Relaxed crystal structures

UCoP2 (P4/nmm), relaxed in r2SCAN:
{"group": "P4/nmm", "origin": 2, "cell": {"a": 3.642, "c": 9.704}, "sites": [["U", "2c", 0.25, 0.25, 0.2667], ["Co", "2a", 0.75, 0.25, 0], ["P", "2b", 0.75, 0.25, 0.5], ["P", "2c", 0.25, 0.25, 0.8696]]}

Sn2PS (P4/mmm), relaxed in r2SCAN:
{"group": "P4/mmm", "cell": {"a": 3.982, "c": 5.725}, "sites": [["Sn", "1a", 0, 0, 0], ["Sn", "1d", 0.5, 0.5, 0.5], ["P", "1b", 0, 0, 0.5], ["S", "1c", 0.5, 0.5, 0]]}

Sn2SbP (P4/nmm), no spin, relaxed in r2SCAN:
{"group": "P4/nmm", "origin": 2, "cell": {"a": 5.772, "c": 6.322}, "sites": [["Sn", "2a", 0.75, 0.25, 0], ["Sb", "2b", 0.75, 0.25, 0.5], ["Sn", "2c", 0.25, 0.25, 0.6023], ["P", "2c", 0.25, 0.25, 1.0053]]}

YSnP2 (P4/nmm), relaxed in r2SCAN:
{"group": "P4/nmm", "origin": 2, "cell": {"a": 5.557, "c": 5.941}, "sites": [["Y", "2a", 0.75, 0.25, 0], ["P", "2b", 0.75, 0.25, 0.5], ["Sn", "2c", 0.25, 0.25, 0.5636], ["P", "2c", 0.25, 0.25, 0.0045]]}

YSnP2 (P4/nmm), relaxed in PBE:
{"group": "P4/nmm", "origin": 2, "cell": {"a": 5.567, "c": 5.936}, "sites": [["Y", "2a", 0.75, 0.25, 0], ["P", "2b", 0.75, 0.25, 0.5], ["Sn", "2c", 0.25, 0.25, 0.5657], ["P", "2c", 0.25, 0.25, 0.0136]]}

USnP2 (P4/nmm), relaxed in PBE:
{"group": "P4/nmm", "origin": 2, "cell": {"a": 5.606, "c": 5.704}, "sites": [["U", "2a", 0.75, 0.25, 0], ["P", "2b", 0.75, 0.25, 0.5], ["Sn", "2c", 0.25, 0.25, 0.5273], ["P", "2c", 0.25, 0.25, 0.0161]]}

LaSnP2 (P4/nmm), relaxed in PBE:
{"group": "P4/nmm", "origin": 2, "cell": {"a": 5.833, "c": 6.162}, "sites": [["La", "2a", 0.75, 0.25, 0], ["P", "2b", 0.75, 0.25, 0.5], ["Sn", "2c", 0.25, 0.25, 0.5586], ["P", "2c", 0.25, 0.25, 0.987]]}

YSnAsP (P4/nmm), relaxed in r2SCAN:
{"group": "P4/nmm", "origin": 2, "cell": {"a": 5.629, "c": 6.084}, "sites": [["Y", "2a", 0.75, 0.25, 0], ["As", "2b", 0.75, 0.25, 0.5], ["Sn", "2c", 0.25, 0.25, 0.5781], ["P", "2c", 0.25, 0.25, 0.0072]]}

LaSnSbP (P4/nmm), relaxed in PBE:
{"group": "P4/nmm", "origin": 2, "cell": {"a": 6.001, "c": 6.698}, "sites": [["La", "2a", 0.75, 0.25, 0], ["Sb", "2b", 0.75, 0.25, 0.5], ["Sn", "2c", 0.25, 0.25, 0.6091], ["P", "2c", 0.25, 0.25, 1.0019]]}

LaSnSbP (P4/nmm), relaxed in r2SCAN:
{"group": "P4/nmm", "origin": 2, "cell": {"a": 5.996, "c": 6.682}, "sites": [["La", "2a", 0.75, 0.25, 0], ["Sb", "2b", 0.75, 0.25, 0.5], ["Sn", "2c", 0.25, 0.25, 0.6017], ["P", "2c", 0.25, 0.25, 0.9916]]}

LaSnAsP (P4/nmm), no spin, relaxed in r2SCAN:
{"group": "P4/nmm", "origin": 2, "cell": {"a": 5.874, "c": 6.34}, "sites": [["La", "2a", 0.75, 0.25, 0], ["As", "2b", 0.75, 0.25, 0.5], ["Sn", "2c", 0.25, 0.25, 0.5735], ["P", "2c", 0.25, 0.25, 0.9831]]}

PuSnAsP (P4/nmm), relaxed in PBE:
{"group": "P4/nmm", "origin": 2, "cell": {"a": 5.664, "c": 6.02}, "sites": [["Pu", "2a", 0.75, 0.25, 0], ["As", "2b", 0.75, 0.25, 0.5], ["Sn", "2c", 0.25, 0.25, 0.5947], ["P", "2c", 0.25, 0.25, 0.0336]]}

Sn2AsP (P4/mmm), no spin, relaxed in r2SCAN:
{"group": "P4/mmm", "cell": {"a": 4.002, "c": 5.651}, "sites": [["Sn", "1a", 0, 0, 0], ["Sn", "1d", 0.5, 0.5, 0.5], ["As", "1b", 0, 0, 0.5], ["P", "1c", 0.5, 0.5, 0]]}

ThNiPN (P4/nmm), relaxed in r2SCAN:
{"group": "P4/nmm", "origin": 2, "cell": {"a": 4.026, "c": 8.095}, "sites": [["Th", "2c", 0.25, 0.25, 0.3551], ["Ni", "2a", 0.75, 0.25, 0], ["N", "2b", 0.75, 0.25, 0.5], ["P", "2c", 0.25, 0.25, 0.8767]]}
